Relaxed structures from a DFT study of Au on Mo's site in free-standing monolayer 2H-MoSe2

They can include metastable forms and reference structures, such as a clean host or a free molecule. Learned potentials proposed many of the starting structures, and made any amorphous part.

A slab (AuMo35Se72, charge -2, net moment 3 μB), relaxed in HSE06:
108
Lattice="19.6876 0 0 -9.8438 17.05 0 0 0 19" pbc="T T F"
Se 6.5 13.199 7.74
Se 8.038 16.001 7.655
Se 4.829 16.064 7.732
Se 9.833 1.893 7.823
Se 13.134 1.893 7.804
Se 8.192 4.724 7.831
Se 11.487 4.729 7.813
Se 14.782 4.736 7.813
Se -1.631 4.84 7.808
Se -3.277 7.605 7.809
Se 0.007 7.609 7.831
Se 3.276 7.58 7.829
Se 6.554 7.559 7.82
Se 9.844 7.565 7.808
Se 13.131 7.569 7.804
Se -4.899 10.41 7.803
Se -1.636 10.43 7.808
Se 1.629 10.42 7.806
Se 4.899 10.395 7.793
Se 8.196 10.402 7.795
Se 11.502 10.406 7.806
Se -6.495 13.22 7.807
Se 3.242 13.238 7.783
Se 9.882 13.25 7.803
Se -3.268 13.262 7.83
Se -0.012 13.26 7.806
Se -1.65 16.103 7.83
Se 1.611 16.098 7.801
Se 6.536 1.892 7.866
Se 16.482 1.896 7.857
Se -0.043 2.009 7.949
Se 4.905 4.716 7.866
Se 1.64 4.769 7.877
Se -8.169 16.021 7.948
Se -4.917 16.097 7.872
Se 3.235 1.874 7.957
Mo 6.528 11.341 9.435
Mo 9.842 11.341 9.439
Mo 3.267 11.359 9.448
Mo 8.131 14.125 9.364
Mo 1.626 14.199 9.45
Mo 4.881 14.186 9.412
Mo 6.456 16.94 9.376
Mo 3.255 17.032 9.442
Mo 4.92 2.842 9.539
Mo 8.205 2.837 9.487
Mo 11.489 2.833 9.459
Mo 14.769 2.839 9.453
Mo -1.658 3.068 9.535
Mo -3.286 5.737 9.471
Mo 3.286 5.725 9.509
Mo 6.561 5.68 9.486
Mo 9.846 5.676 9.463
Mo 13.133 5.679 9.456
Mo -0.007 5.758 9.511
Mo -4.918 8.529 9.456
Mo 4.917 8.528 9.466
Mo 8.2 8.514 9.453
Mo 11.491 8.511 9.452
Mo -1.641 8.556 9.47
Mo 1.643 8.553 9.476
Mo -6.521 11.334 9.462
Mo -3.267 11.359 9.467
Mo -0.001 11.374 9.462
Mo -8.096 14.058 9.506
Mo -4.887 14.182 9.502
Mo -1.627 14.203 9.475
Mo -3.259 17.036 9.507
Mo -0.004 17.046 9.469
Mo 1.64 2.972 9.597
Mo -6.485 16.986 9.589
Au 0.483 0.311 9.794
Se 8.239 16.113 10.917
Se 16.432 1.82 11.051
Se 9.861 1.89 11.12
Se 13.14 1.879 11.098
Se 8.214 4.739 11.126
Se 11.494 4.729 11.105
Se 14.769 4.727 11.105
Se -3.293 7.618 11.119
Se -0.001 7.649 11.141
Se 3.289 7.624 11.138
Se 6.567 7.589 11.116
Se 9.846 7.577 11.103
Se 13.126 7.571 11.103
Se -4.902 10.398 11.118
Se -1.632 10.435 11.123
Se 1.642 10.444 11.117
Se 4.913 10.426 11.105
Se 8.193 10.418 11.087
Se 11.482 10.407 11.095
Se -3.245 13.237 11.133
Se 0.012 13.259 11.118
Se 3.274 13.254 11.089
Se 6.536 13.25 11.07
Se 9.795 13.25 11.065
Se -1.61 16.09 11.137
Se 1.64 16.091 11.105
Se 4.89 16.061 11.093
Se 3.289 1.897 11.203
Se 6.584 1.89 11.157
Se 4.93 4.759 11.158
Se -1.677 4.896 11.201
Se 1.653 4.865 11.2
Se -6.488 13.167 11.173
Se -4.833 16.056 11.192
Se -0.065 2.243 11.345
Se -7.993 15.886 11.311

A slab (AuMo35Se72, charge -2, net moment 1 μB), relaxed in HSE06:
108
Lattice="19.6876 0 0 -9.8438 17.05 0 0 0 19" pbc="T T F"
Se 8.038 16.015 7.694
Se 9.836 1.892 7.842
Se 13.12 1.888 7.829
Se 11.488 4.734 7.838
Se 14.779 4.742 7.844
Se -1.629 4.814 7.827
Se -3.278 7.596 7.837
Se 6.559 7.569 7.843
Se 9.847 7.575 7.836
Se 13.13 7.575 7.832
Se -4.903 10.41 7.833
Se -1.637 10.42 7.834
Se 1.629 10.413 7.831
Se 4.901 10.401 7.822
Se 8.196 10.41 7.825
Se 11.503 10.416 7.839
Se -6.497 13.23 7.826
Se 3.243 13.237 7.812
Se 6.503 13.211 7.777
Se -0.012 13.25 7.83
Se 9.867 13.252 7.832
Se -1.643 16.096 7.848
Se 1.609 16.089 7.822
Se 4.837 16.068 7.769
Se 6.551 1.89 7.878
Se 16.435 1.904 7.866
Se 4.915 4.727 7.879
Se 8.198 4.731 7.852
Se 1.642 4.772 7.876
Se 0.004 7.595 7.858
Se 3.28 7.581 7.851
Se -3.268 13.254 7.855
Se -4.898 16.086 7.871
Se -0.045 1.94 8.013
Se 3.263 1.885 7.959
Se -8.209 16.043 8.01
Mo 8.133 14.132 9.402
Mo 4.878 14.187 9.445
Mo 6.441 16.981 9.42
Mo 4.936 2.849 9.547
Mo 8.209 2.838 9.504
Mo 11.483 2.836 9.482
Mo 14.753 2.837 9.479
Mo -1.712 3.033 9.548
Mo -3.27 5.724 9.497
Mo 0.001 5.729 9.53
Mo 3.282 5.716 9.524
Mo 6.566 5.688 9.505
Mo 9.848 5.682 9.487
Mo 13.13 5.687 9.484
Mo -4.918 8.527 9.485
Mo -1.643 8.545 9.495
Mo 1.644 8.543 9.499
Mo 4.919 8.528 9.49
Mo 8.202 8.521 9.481
Mo 11.493 8.519 9.482
Mo 6.528 11.347 9.467
Mo 9.84 11.35 9.471
Mo -6.521 11.351 9.492
Mo -3.267 11.353 9.493
Mo -0.003 11.364 9.487
Mo 3.265 11.355 9.476
Mo -8.105 14.05 9.53
Mo -4.889 14.186 9.523
Mo -1.627 14.198 9.497
Mo 1.621 14.195 9.475
Mo -3.256 17.029 9.521
Mo -0.004 17.042 9.489
Mo 3.24 17.023 9.468
Mo 1.669 2.987 9.596
Mo -6.429 17 9.595
Au 0.521 0.314 9.747
Se 8.205 16.12 10.964
Se 16.39 1.839 11.098
Se 9.858 1.889 11.14
Se 13.122 1.876 11.122
Se 8.216 4.74 11.145
Se 11.492 4.732 11.13
Se 14.767 4.731 11.129
Se -3.289 7.605 11.146
Se 6.569 7.591 11.14
Se 9.848 7.581 11.129
Se 13.126 7.575 11.134
Se -4.904 10.4 11.145
Se -1.632 10.425 11.149
Se 1.64 10.434 11.142
Se 4.912 10.426 11.133
Se 8.193 10.422 11.119
Se 11.484 10.416 11.124
Se 0.009 13.251 11.142
Se 3.269 13.252 11.117
Se 6.533 13.258 11.102
Se 9.789 13.257 11.097
Se 1.632 16.085 11.132
Se 4.877 16.065 11.119
Se 3.308 1.911 11.207
Se 6.591 1.889 11.169
Se 1.655 4.849 11.223
Se 4.936 4.761 11.172
Se -1.663 4.852 11.224
Se -0.001 7.628 11.158
Se 3.29 7.615 11.157
Se -6.491 13.188 11.207
Se -3.246 13.234 11.154
Se -4.819 16.055 11.219
Se -1.609 16.087 11.155
Se -0.049 2.156 11.306
Se -8.032 15.941 11.273

A slab (AuMo35Se72, charge +2, net moment 1 μB), relaxed in HSE06:
108
Lattice="19.6876 0 0 -9.8438 17.05 0 0 0 19" pbc="T T F"
Se 3.305 1.908 7.808
Se 6.587 1.899 7.833
Se -0.041 2.127 7.753
Se -1.667 4.817 7.81
Se 1.66 4.833 7.795
Se 4.938 4.755 7.833
Se 0 7.613 7.849
Se 3.294 7.606 7.85
Se -6.505 13.198 7.81
Se -3.251 13.243 7.849
Se -8.022 15.951 7.753
Se -4.828 16.071 7.795
Se -1.609 16.099 7.85
Se 9.851 1.896 7.857
Se 13.108 1.891 7.878
Se 16.361 1.881 7.89
Se 8.211 4.74 7.853
Se 11.479 4.735 7.866
Se 14.745 4.739 7.868
Se -3.293 7.594 7.856
Se 6.568 7.582 7.857
Se 9.841 7.573 7.865
Se 13.117 7.573 7.86
Se -4.914 10.401 7.856
Se -1.633 10.424 7.855
Se 1.649 10.433 7.862
Se 4.925 10.426 7.874
Se 8.191 10.406 7.878
Se 11.477 10.399 7.868
Se 9.81 13.228 7.89
Se 0.016 13.261 7.862
Se 3.289 13.266 7.891
Se 6.548 13.261 7.889
Se 1.648 16.102 7.874
Se 4.915 16.09 7.889
Se 8.243 16.126 8.058
Au 0.454 0.262 9.312
Mo 1.646 2.958 9.435
Mo -6.459 16.996 9.435
Mo 9.847 0.006 9.516
Mo 13.112 -0.001 9.542
Mo 4.936 2.85 9.469
Mo 8.205 2.842 9.502
Mo 11.473 2.844 9.523
Mo 14.735 2.852 9.532
Mo 17.963 2.961 9.479
Mo -3.289 5.703 9.509
Mo 0.003 5.705 9.486
Mo 3.289 5.699 9.488
Mo 6.564 5.685 9.502
Mo 9.841 5.681 9.515
Mo 13.116 5.689 9.519
Mo -1.646 8.534 9.508
Mo 1.647 8.536 9.507
Mo 4.929 8.524 9.516
Mo 8.2 8.514 9.522
Mo 11.485 8.514 9.519
Mo 14.759 8.521 9.514
Mo -6.549 11.35 9.509
Mo 9.838 11.334 9.532
Mo -3.275 11.357 9.508
Mo 0.003 11.368 9.515
Mo 3.281 11.362 9.529
Mo 6.555 11.355 9.541
Mo 11.546 14.075 9.479
Mo -4.901 14.2 9.486
Mo -1.628 14.207 9.507
Mo 1.637 14.21 9.529
Mo -3.263 17.048 9.488
Mo 8.149 14.119 9.6
Mo 4.921 14.208 9.558
Mo 6.459 17.047 9.6
Se 3.272 1.889 11.075
Se 6.556 1.899 11.14
Se -0.031 1.976 11.061
Se 4.923 4.727 11.14
Se 1.649 4.772 11.145
Se -8.148 16.035 11.061
Se -4.886 16.091 11.145
Se 9.83 1.9 11.17
Se 13.098 1.905 11.187
Se 16.389 1.943 11.184
Se 8.197 4.733 11.16
Se 11.475 4.74 11.173
Se -1.639 4.796 11.17
Se 14.753 4.758 11.172
Se -3.285 7.59 11.166
Se 0.002 7.59 11.151
Se 3.285 7.578 11.157
Se 6.56 7.563 11.17
Se 9.843 7.567 11.172
Se 13.122 7.576 11.175
Se -4.913 10.409 11.166
Se -1.639 10.42 11.166
Se 1.636 10.416 11.173
Se 4.912 10.4 11.183
Se 8.199 10.39 11.187
Se 11.497 10.398 11.172
Se -6.51 13.233 11.17
Se 3.262 13.25 11.189
Se 6.512 13.204 11.246
Se 9.877 13.222 11.184
Se -3.27 13.257 11.151
Se -0.005 13.258 11.173
Se 8.056 16.017 11.247
Se -1.638 16.105 11.157
Se 1.619 16.104 11.183
Se 4.848 16.087 11.246

A slab (AuMo35Se72, charge +1, net moment 2 μB), relaxed in HSE06:
108
Lattice="19.6876 0 0 -9.8438 17.05 0 0 0 19" pbc="T T F"
Se 8.02 15.997 7.678
Se 13.106 1.902 7.843
Se 16.404 1.928 7.842
Se 4.909 10.399 7.849
Se 8.2 10.399 7.843
Se 3.251 13.244 7.835
Se 6.51 13.202 7.793
Se 9.872 13.242 7.842
Se 1.616 16.101 7.849
Se 4.845 16.087 7.793
Se 6.549 1.898 7.905
Se 9.83 1.898 7.866
Se 4.918 4.722 7.905
Se 8.195 4.731 7.877
Se 11.477 4.739 7.858
Se -1.634 4.799 7.863
Se 1.645 4.761 7.906
Se 14.761 4.756 7.856
Se -3.282 7.593 7.864
Se 0.004 7.588 7.886
Se 3.282 7.574 7.881
Se 6.559 7.564 7.866
Se 9.843 7.569 7.858
Se 13.124 7.577 7.855
Se -4.909 10.411 7.864
Se -1.638 10.421 7.867
Se 1.633 10.414 7.861
Se 11.499 10.405 7.856
Se -6.504 13.235 7.863
Se -3.27 13.259 7.886
Se -0.008 13.257 7.861
Se -4.898 16.094 7.906
Se -1.643 16.105 7.881
Se -0.036 1.938 8.024
Se 3.26 1.882 7.987
Se -8.182 16.049 8.023
Mo 8.15 14.156 9.401
Mo 6.49 17.03 9.401
Mo 9.846 0.004 9.519
Mo 8.206 2.841 9.535
Mo 11.478 2.844 9.507
Mo 14.746 2.851 9.493
Mo -3.289 5.71 9.521
Mo 6.564 5.686 9.535
Mo 9.843 5.683 9.515
Mo 13.12 5.687 9.508
Mo -1.645 8.536 9.525
Mo 1.645 8.537 9.529
Mo 4.927 8.525 9.519
Mo 8.202 8.518 9.507
Mo 11.485 8.518 9.508
Mo 14.762 8.523 9.514
Mo -6.543 11.347 9.521
Mo 6.549 11.349 9.49
Mo 9.842 11.345 9.493
Mo -3.273 11.357 9.525
Mo 0.002 11.367 9.518
Mo 3.277 11.362 9.502
Mo -1.627 14.206 9.529
Mo 1.635 14.207 9.502
Mo 4.905 14.199 9.459
Mo 3.26 17.047 9.489
Mo 4.934 2.849 9.58
Mo -1.717 2.978 9.562
Mo 1.639 2.958 9.628
Mo 0.002 5.712 9.556
Mo 3.288 5.7 9.554
Mo -8.123 14.074 9.563
Mo -4.896 14.195 9.556
Mo -6.463 16.99 9.628
Mo -3.263 17.047 9.554
Au 0.471 0.272 9.793
Se 8.231 16.119 10.994
Se 16.369 1.849 11.121
Se 13.118 1.89 11.149
Se 8.197 10.415 11.149
Se 3.289 13.265 11.14
Se 6.553 13.267 11.113
Se 9.786 13.251 11.121
Se 4.922 16.091 11.112
Se 3.306 1.909 11.248
Se 6.592 1.898 11.208
Se 9.858 1.896 11.174
Se 8.215 4.743 11.179
Se 11.484 4.736 11.161
Se 14.75 4.735 11.157
Se -1.674 4.828 11.231
Se 4.94 4.759 11.208
Se -3.295 7.597 11.174
Se -0.002 7.619 11.188
Se 3.294 7.611 11.187
Se 6.571 7.589 11.174
Se 9.844 7.577 11.162
Se 13.118 7.574 11.164
Se -4.912 10.398 11.174
Se -1.633 10.424 11.177
Se 1.648 10.436 11.171
Se 4.923 10.428 11.158
Se 11.476 10.406 11.157
Se -6.499 13.186 11.231
Se -3.247 13.239 11.188
Se 0.018 13.259 11.171
Se -1.606 16.097 11.187
Se 1.649 16.099 11.158
Se -0.049 2.149 11.321
Se 1.658 4.844 11.25
Se -8.007 15.933 11.322
Se -4.82 16.064 11.25

A slab (AuMo35Se72, charge +1, net moment 2 μB), relaxed in HSE06:
108
Lattice="19.6876 0 0 -9.8438 17.05 0 0 0 19" pbc="T T F"
Se -0.051 2.147 7.682
Se -8.01 15.932 7.681
Se 3.306 1.909 7.753
Se 6.592 1.898 7.794
Se 9.857 1.896 7.829
Se 8.215 4.743 7.824
Se 11.483 4.736 7.842
Se 14.749 4.735 7.846
Se -1.675 4.827 7.771
Se 1.657 4.844 7.751
Se 4.94 4.759 7.794
Se -3.296 7.596 7.829
Se -0.003 7.618 7.815
Se 3.293 7.61 7.816
Se 6.57 7.588 7.829
Se 9.843 7.577 7.842
Se 13.117 7.573 7.84
Se -4.913 10.397 7.829
Se -1.634 10.423 7.826
Se 1.646 10.435 7.832
Se 4.921 10.427 7.844
Se 11.475 10.405 7.846
Se -6.501 13.185 7.771
Se -3.248 13.238 7.815
Se 0.016 13.258 7.832
Se -4.82 16.063 7.751
Se -1.606 16.096 7.816
Se 1.647 16.098 7.844
Se 16.367 1.85 7.879
Se 13.117 1.89 7.853
Se 8.195 10.414 7.853
Se 9.785 13.249 7.879
Se 3.287 13.264 7.862
Se 6.551 13.265 7.888
Se 4.919 16.09 7.888
Se 8.228 16.117 8.005
Au 0.471 0.271 9.21
Mo 4.934 2.848 9.421
Mo -1.718 2.977 9.439
Mo 1.639 2.958 9.373
Mo 0.001 5.71 9.447
Mo 3.287 5.7 9.448
Mo -8.125 14.073 9.439
Mo -4.898 14.195 9.447
Mo -6.463 16.99 9.373
Mo -3.264 17.046 9.448
Mo 9.845 0.003 9.484
Mo 8.205 2.841 9.468
Mo 11.477 2.843 9.496
Mo 14.745 2.85 9.509
Mo -3.289 5.709 9.481
Mo 6.563 5.685 9.468
Mo 9.842 5.682 9.489
Mo 13.119 5.687 9.495
Mo -1.646 8.536 9.478
Mo 1.644 8.536 9.474
Mo 4.925 8.524 9.484
Mo 8.201 8.517 9.496
Mo 11.485 8.517 9.495
Mo 14.761 8.522 9.49
Mo -6.544 11.347 9.481
Mo 6.548 11.348 9.512
Mo 9.84 11.344 9.509
Mo -3.275 11.356 9.478
Mo 0 11.367 9.485
Mo 3.276 11.362 9.5
Mo -1.629 14.205 9.474
Mo 1.634 14.206 9.5
Mo 4.904 14.198 9.542
Mo 3.258 17.046 9.512
Mo 8.148 14.155 9.598
Mo 6.489 17.029 9.598
Se -0.036 1.939 10.978
Se 3.259 1.881 11.014
Se -8.182 16.049 10.978
Se 6.548 1.897 11.097
Se 9.829 1.897 11.136
Se 4.917 4.721 11.097
Se 8.194 4.731 11.126
Se 11.476 4.738 11.146
Se -1.635 4.797 11.14
Se 1.645 4.76 11.095
Se 14.761 4.755 11.146
Se -3.283 7.592 11.139
Se 0.003 7.587 11.117
Se 3.281 7.573 11.121
Se 6.558 7.563 11.136
Se 9.842 7.569 11.146
Se 13.123 7.576 11.149
Se -4.91 10.411 11.139
Se -1.639 10.42 11.136
Se 1.633 10.413 11.141
Se 11.498 10.406 11.146
Se -6.506 13.235 11.14
Se -3.271 13.259 11.117
Se -0.009 13.257 11.141
Se -4.899 16.094 11.095
Se -1.644 16.105 11.121
Se 13.106 1.901 11.159
Se 16.403 1.925 11.159
Se 4.908 10.398 11.154
Se 8.199 10.399 11.159
Se 3.251 13.243 11.167
Se 6.51 13.202 11.208
Se 9.869 13.242 11.159
Se 1.615 16.101 11.154
Se 4.845 16.086 11.208
Se 8.022 15.998 11.319

A slab (AuMo35Se72, net moment 1 μB), relaxed in HSE06:
108
Lattice="19.6876 0 0 -9.8438 17.05 0 0 0 19" pbc="T T F"
Se -0.061 2.146 7.692
Se -7.978 15.919 7.68
Se 3.306 1.908 7.767
Se 6.594 1.895 7.815
Se 8.216 4.742 7.845
Se -1.676 4.827 7.783
Se 1.655 4.843 7.766
Se 4.939 4.759 7.812
Se -3.295 7.599 7.847
Se -0.004 7.619 7.833
Se 3.292 7.611 7.833
Se 6.571 7.59 7.848
Se -4.91 10.398 7.849
Se -1.632 10.424 7.845
Se -6.494 13.181 7.791
Se -3.242 13.234 7.835
Se -4.803 16.057 7.768
Se -1.601 16.093 7.838
Se 9.857 1.893 7.855
Se 13.112 1.885 7.881
Se 16.353 1.856 7.898
Se 11.485 4.734 7.865
Se 14.751 4.734 7.869
Se 9.845 7.579 7.862
Se 13.119 7.575 7.86
Se 1.647 10.436 7.851
Se 4.921 10.432 7.863
Se 8.197 10.42 7.873
Se 11.475 10.411 7.867
Se 0.018 13.257 7.854
Se 3.287 13.265 7.885
Se 6.559 13.281 7.918
Se 9.78 13.262 7.904
Se 1.644 16.095 7.869
Se 4.904 16.089 7.904
Se 8.244 16.155 8.051
Au 0.514 0.272 9.207
Mo 4.933 2.846 9.436
Mo 1.634 2.959 9.383
Mo -6.447 16.982 9.382
Mo 9.843 -0.001 9.509
Mo 8.204 2.84 9.489
Mo 11.473 2.843 9.52
Mo 14.737 2.849 9.532
Mo 17.95 2.99 9.461
Mo -3.283 5.718 9.5
Mo 0.002 5.712 9.461
Mo 3.285 5.7 9.463
Mo 6.563 5.686 9.485
Mo 9.842 5.684 9.508
Mo 13.119 5.691 9.515
Mo -4.923 8.525 9.508
Mo -1.645 8.538 9.496
Mo 1.644 8.537 9.491
Mo 4.925 8.526 9.5
Mo 8.202 8.52 9.513
Mo 11.485 8.521 9.514
Mo -6.538 11.345 9.501
Mo -3.271 11.355 9.498
Mo 0.001 11.365 9.506
Mo 3.274 11.361 9.52
Mo 6.548 11.351 9.53
Mo 9.84 11.35 9.529
Mo -8.12 14.069 9.456
Mo -4.889 14.191 9.465
Mo -1.626 14.202 9.496
Mo 1.632 14.203 9.524
Mo -3.257 17.042 9.468
Mo 3.249 17.038 9.54
Mo 4.899 14.198 9.565
Mo 8.156 14.173 9.633
Mo 6.469 17.032 9.608
Se -0.053 1.912 10.963
Se 3.253 1.877 11.021
Se -8.176 16.05 10.982
Se 6.544 1.896 11.114
Se 4.914 4.719 11.111
Se 8.193 4.732 11.144
Se 1.641 4.753 11.108
Se 0.004 7.585 11.132
Se 3.281 7.572 11.136
Se -3.268 13.256 11.138
Se -4.895 16.091 11.113
Se -1.644 16.101 11.145
Se 9.827 1.897 11.158
Se 13.102 1.899 11.182
Se 16.398 1.933 11.175
Se 11.477 4.741 11.165
Se -1.636 4.803 11.161
Se 14.765 4.758 11.162
Se -3.281 7.595 11.158
Se 6.558 7.565 11.152
Se 9.842 7.572 11.163
Se 13.125 7.579 11.166
Se -4.907 10.411 11.159
Se -1.637 10.418 11.156
Se 1.633 10.411 11.16
Se 4.908 10.399 11.17
Se 8.199 10.403 11.175
Se 11.499 10.409 11.163
Se -6.502 13.234 11.157
Se 3.251 13.241 11.189
Se 6.509 13.203 11.226
Se 9.874 13.245 11.183
Se -0.009 13.253 11.164
Se 1.61 16.096 11.18
Se 4.842 16.087 11.238
Se 8.045 16.011 11.32

A slab (AuMo35Se72, charge -1), relaxed in HSE06:
108
Lattice="19.6876 0 0 -9.8438 17.05 0 0 0 19" pbc="T T F"
Se 13.152 1.875 7.849
Se 0.048 2.149 7.8
Se -1.629 4.819 7.833
Se 1.685 4.864 7.818
Se -0.001 7.625 7.846
Se 3.291 7.622 7.842
Se 13.136 7.561 7.849
Se -4.928 10.417 7.85
Se -1.655 10.43 7.845
Se 1.621 10.431 7.845
Se 4.895 10.408 7.839
Se 3.242 13.237 7.844
Se 6.501 13.194 7.839
Se -6.56 13.252 7.834
Se -0.019 13.257 7.845
Se 4.846 16.048 7.83
Se -4.89 16.097 7.83
Se -1.637 16.099 7.847
Se 1.62 16.087 7.848
Se 16.491 1.831 7.896
Se 3.333 1.933 7.868
Se 6.593 1.899 7.854
Se 9.867 1.89 7.851
Se 8.224 4.736 7.852
Se 11.507 4.724 7.853
Se 14.789 4.704 7.855
Se 4.947 4.765 7.853
Se -3.286 7.59 7.851
Se 6.571 7.581 7.851
Se 9.857 7.567 7.851
Se 8.188 10.395 7.851
Se 11.489 10.401 7.855
Se 9.816 13.213 7.851
Se -3.291 13.261 7.855
Se 8.081 15.977 7.867
Se -8.195 16.059 7.869
Mo 3.396 0.01 9.501
Au 0.509 0.439 9.5
Mo 8.234 2.841 9.501
Mo 11.513 2.828 9.501
Mo 14.796 2.805 9.5
Mo 4.966 2.87 9.501
Mo -1.594 2.97 9.5
Mo 1.751 3.045 9.501
Mo -3.272 5.696 9.501
Mo 0.018 5.748 9.501
Mo 6.585 5.694 9.501
Mo 9.865 5.675 9.501
Mo 13.15 5.667 9.501
Mo 3.304 5.753 9.501
Mo -1.647 8.547 9.501
Mo 4.922 8.537 9.501
Mo 8.211 8.51 9.501
Mo 11.499 8.505 9.501
Mo 14.763 8.524 9.501
Mo 1.641 8.552 9.501
Mo 6.516 11.32 9.5
Mo 9.832 11.33 9.5
Mo -6.555 11.366 9.501
Mo -3.29 11.364 9.501
Mo -0.019 11.371 9.501
Mo 3.257 11.354 9.501
Mo 8.14 14.082 9.5
Mo 11.473 14.093 9.501
Mo -4.928 14.214 9.501
Mo -1.646 14.208 9.501
Mo 1.615 14.192 9.5
Mo 4.864 14.169 9.5
Mo 6.489 16.891 9.5
Mo -3.265 17.039 9.501
Mo -0.003 17.044 9.501
Mo 3.251 17.03 9.5
Se 16.491 1.83 11.104
Se 3.333 1.933 11.133
Se 6.593 1.899 11.148
Se 8.224 4.736 11.149
Se 11.507 4.724 11.148
Se 14.789 4.703 11.147
Se 4.947 4.765 11.149
Se 8.188 10.396 11.15
Se 11.488 10.401 11.146
Se 9.816 13.213 11.15
Se -3.291 13.261 11.147
Se 8.08 15.977 11.135
Se -8.196 16.06 11.132
Se 9.867 1.89 11.15
Se 13.152 1.875 11.152
Se 0.048 2.148 11.2
Se -1.629 4.819 11.168
Se 1.685 4.864 11.183
Se -3.286 7.59 11.15
Se -0.001 7.625 11.156
Se 3.291 7.622 11.159
Se 6.571 7.581 11.15
Se 9.857 7.567 11.15
Se 13.136 7.561 11.153
Se -4.928 10.417 11.152
Se -1.655 10.43 11.156
Se 1.621 10.431 11.156
Se 4.895 10.408 11.162
Se 3.243 13.237 11.157
Se 6.501 13.194 11.161
Se -6.56 13.252 11.167
Se -0.019 13.258 11.156
Se 4.846 16.048 11.17
Se -4.891 16.097 11.172
Se -1.637 16.099 11.154
Se 1.62 16.087 11.153

A slab (AuMo35Se72, charge +2, net moment 1 μB), relaxed in rev-vdW-DF2:
108
Lattice="19.8217 0 0 -9.9108 17.1661 0 0 0 19" pbc="T T F"
Se 3.343 1.931 7.743
Se -0.032 2.176 7.667
Se 1.679 4.874 7.744
Se -8.052 16.053 7.67
Se -4.855 16.185 7.744
Se 6.646 1.919 7.785
Se 9.929 1.913 7.82
Se 13.209 1.905 7.845
Se -1.68 4.839 7.777
Se 4.984 4.797 7.785
Se 8.278 4.779 7.814
Se 11.565 4.769 7.834
Se 14.848 4.755 7.841
Se -3.321 7.637 7.823
Se 6.621 7.642 7.82
Se 9.913 7.63 7.834
Se 13.205 7.623 7.828
Se -0.005 7.664 7.806
Se 3.32 7.662 7.806
Se -4.958 10.473 7.823
Se -1.651 10.492 7.816
Se 1.657 10.504 7.823
Se 4.957 10.498 7.838
Se 8.253 10.485 7.845
Se 11.543 10.48 7.84
Se -6.564 13.294 7.776
Se -3.278 13.332 7.806
Se 0.013 13.35 7.823
Se -1.618 16.211 7.806
Se 1.659 16.211 7.837
Se 16.49 1.865 7.871
Se 9.86 13.342 7.867
Se 3.31 13.356 7.855
Se 6.597 13.352 7.887
Se 4.955 16.204 7.889
Se 8.271 16.216 8.009
Au 0.464 0.275 9.234
Mo 4.979 2.875 9.438
Mo 1.671 2.972 9.392
Mo -6.506 17.129 9.392
Mo 6.628 0.007 9.463
Mo 9.913 0.008 9.499
Mo 13.191 0.006 9.531
Mo 8.269 2.866 9.483
Mo 11.561 2.864 9.513
Mo 14.849 2.856 9.532
Mo 18.098 2.957 9.462
Mo 0.007 5.741 9.462
Mo 3.321 5.739 9.463
Mo 6.617 5.728 9.484
Mo 9.914 5.723 9.505
Mo 13.211 5.727 9.512
Mo 16.51 5.729 9.498
Mo -1.66 8.589 9.492
Mo 1.656 8.59 9.487
Mo 4.964 8.582 9.5
Mo 8.26 8.579 9.513
Mo 11.565 8.577 9.512
Mo 14.854 8.576 9.504
Mo -3.304 11.436 9.492
Mo -0.004 11.443 9.498
Mo 3.299 11.439 9.516
Mo 6.6 11.421 9.532
Mo 9.898 11.429 9.532
Mo 13.216 11.435 9.498
Mo 11.605 14.192 9.463
Mo -4.939 14.303 9.462
Mo -1.645 14.306 9.487
Mo 1.645 14.304 9.515
Mo 4.937 14.294 9.561
Mo 8.207 14.253 9.626
Mo 6.541 17.141 9.632
Se -0.011 1.977 11.041
Se -8.216 16.17 11.037
Se 3.299 1.906 11.062
Se 6.603 1.917 11.138
Se 1.668 4.794 11.136
Se 4.962 4.761 11.139
Se -4.929 16.215 11.135
Se 9.9 1.914 11.177
Se 13.193 1.916 11.206
Se 16.524 1.944 11.216
Se -1.639 4.817 11.169
Se 8.257 4.767 11.167
Se 11.557 4.773 11.186
Se 14.86 4.781 11.188
Se -3.307 7.635 11.174
Se 0.002 7.636 11.154
Se 3.306 7.625 11.16
Se 6.607 7.617 11.178
Se 9.912 7.621 11.186
Se 13.212 7.628 11.191
Se -4.953 10.485 11.174
Se -1.656 10.489 11.172
Se 1.64 10.482 11.178
Se 4.939 10.466 11.194
Se 8.255 10.466 11.207
Se 11.571 10.478 11.188
Se -6.562 13.339 11.169
Se -0.015 13.348 11.177
Se 3.269 13.332 11.208
Se 9.943 13.335 11.216
Se -3.299 13.352 11.153
Se -1.656 16.218 11.159
Se 1.622 16.211 11.193
Se 6.547 13.277 11.254
Se 8.07 16.103 11.333
Se 4.858 16.197 11.254
